Relaxed structures from a DFT study of a vacancy of S in free-standing monolayer GaS

They can include metastable forms and reference structures, such as a clean host or a free molecule. Learned potentials proposed many of the starting structures, and made any amorphous part.

A slab (Ga72S71, charge -2), relaxed in rev-vdW-DF2:
143
Lattice="21.6599 0 0 -10.83 18.7581 0 0 0 21" pbc="T T F"
S 0.094 2.032 8.125
S 3.675 2.067 8.072
S 1.8 5.266 8.134
S -8.979 17.669 8.076
S 8.976 17.695 8.138
S 7.246 2.092 8.217
S 5.425 5.216 8.195
S 9.053 5.206 8.226
S -0.005 8.338 8.24
S 7.235 8.335 8.204
S 10.858 8.321 8.234
S 3.614 8.36 8.197
S 12.653 11.443 8.227
S -1.811 11.459 8.24
S 1.795 11.472 8.219
S 5.41 11.467 8.193
S 9.035 11.452 8.205
S -7.214 14.564 8.218
S -3.611 14.583 8.225
S -0.009 14.595 8.23
S 3.597 14.594 8.219
S 7.203 14.577 8.198
S 10.83 14.58 8.196
S -5.401 17.708 8.196
S -1.8 17.719 8.225
S 1.805 17.723 8.24
S 5.412 17.72 8.24
S 10.859 2.087 8.251
S 14.488 2.085 8.281
S 18.118 2.078 8.301
S -1.765 5.155 8.299
S 12.675 5.197 8.265
S 16.296 5.181 8.296
S -3.587 8.295 8.282
S 14.472 8.309 8.265
S -5.403 11.437 8.252
Ga 3.575 0.02 9.221
Ga 7.208 0.005 9.301
Ga 10.83 -0.002 9.33
Ga 1.878 3.139 9.282
Ga 5.378 3.106 9.267
Ga 9.035 3.12 9.324
Ga 3.582 6.245 9.265
Ga 7.221 6.243 9.293
Ga 10.857 6.237 9.33
Ga -1.792 9.369 9.347
Ga 1.801 9.376 9.307
Ga 5.417 9.382 9.285
Ga 9.038 9.372 9.301
Ga 12.662 9.365 9.33
Ga -7.21 12.5 9.325
Ga -3.608 12.506 9.331
Ga -0.007 12.507 9.319
Ga 3.608 12.507 9.299
Ga 7.219 12.504 9.286
Ga 10.839 12.51 9.294
Ga -5.425 15.64 9.301
Ga -1.816 15.638 9.317
Ga 1.8 15.637 9.319
Ga 5.416 15.637 9.307
Ga -9.026 15.674 9.269
Ga 9.018 15.661 9.267
Ga 10.856 18.695 9.286
Ga 3.625 18.751 9.347
Ga -1.626 3.024 9.432
Ga 12.676 3.11 9.357
Ga 16.329 3.092 9.408
Ga -3.538 6.195 9.407
Ga 0.032 6.228 9.356
Ga 14.496 6.22 9.366
Ga -5.38 9.352 9.357
Ga 7.257 18.743 9.358
Ga 3.475 0.078 11.694
Ga 5.282 3.124 11.731
Ga 3.6 6.282 11.725
Ga 5.421 9.392 11.741
Ga 7.212 12.495 11.742
Ga 8.995 15.627 11.727
Ga -9.089 15.749 11.733
Ga 7.16 0.021 11.758
Ga 10.804 0.001 11.789
Ga 18.057 0.008 11.832
Ga 21.383 0.211 11.772
Ga -1.005 2.67 11.82
Ga 8.996 3.121 11.782
Ga 12.67 3.106 11.815
Ga 1.488 3.263 11.766
Ga -0.001 6.24 11.83
Ga 7.217 6.242 11.75
Ga 10.853 6.236 11.789
Ga 14.506 6.215 11.825
Ga -5.379 9.358 11.816
Ga -1.8 9.383 11.805
Ga 1.803 9.386 11.767
Ga 9.037 9.372 11.76
Ga 12.661 9.368 11.789
Ga -7.23 12.533 11.783
Ga -3.624 12.527 11.79
Ga -0.014 12.516 11.779
Ga 3.604 12.509 11.759
Ga 10.838 12.515 11.751
Ga -1.837 15.65 11.777
Ga 1.788 15.638 11.779
Ga 5.407 15.631 11.768
Ga -5.463 15.673 11.758
Ga 3.608 18.751 11.806
Ga 16.398 3.065 11.87
Ga -3.48 6.147 11.87
S 3.439 2.142 12.786
S 7.152 2.105 12.832
S 5.404 5.218 12.814
S 7.224 8.336 12.836
S 3.636 8.376 12.836
S 5.414 11.464 12.844
S 9.028 11.461 12.837
S 7.199 14.548 12.837
S -7.272 14.638 12.834
S 10.818 14.596 12.817
S -9.16 17.836 12.787
S -5.511 17.771 12.804
S 18.201 2.05 12.89
S 10.814 2.085 12.877
S 14.47 2.067 12.9
S -1.697 5.093 12.89
S 9.024 5.213 12.863
S 12.655 5.201 12.893
S 16.296 5.18 12.928
S 1.871 5.332 12.9
S -3.579 8.317 12.9
S 10.839 8.332 12.865
S 14.459 8.324 12.894
S 0.012 8.377 12.882
S -5.423 11.476 12.877
S -1.817 11.49 12.88
S 1.801 11.48 12.855
S 12.633 11.463 12.864
S -3.65 14.623 12.863
S -0.026 14.604 12.865
S 3.593 14.584 12.855
S 8.951 17.6 12.901
S -1.855 17.734 12.862
S 1.774 17.713 12.88
S 5.384 17.686 12.883
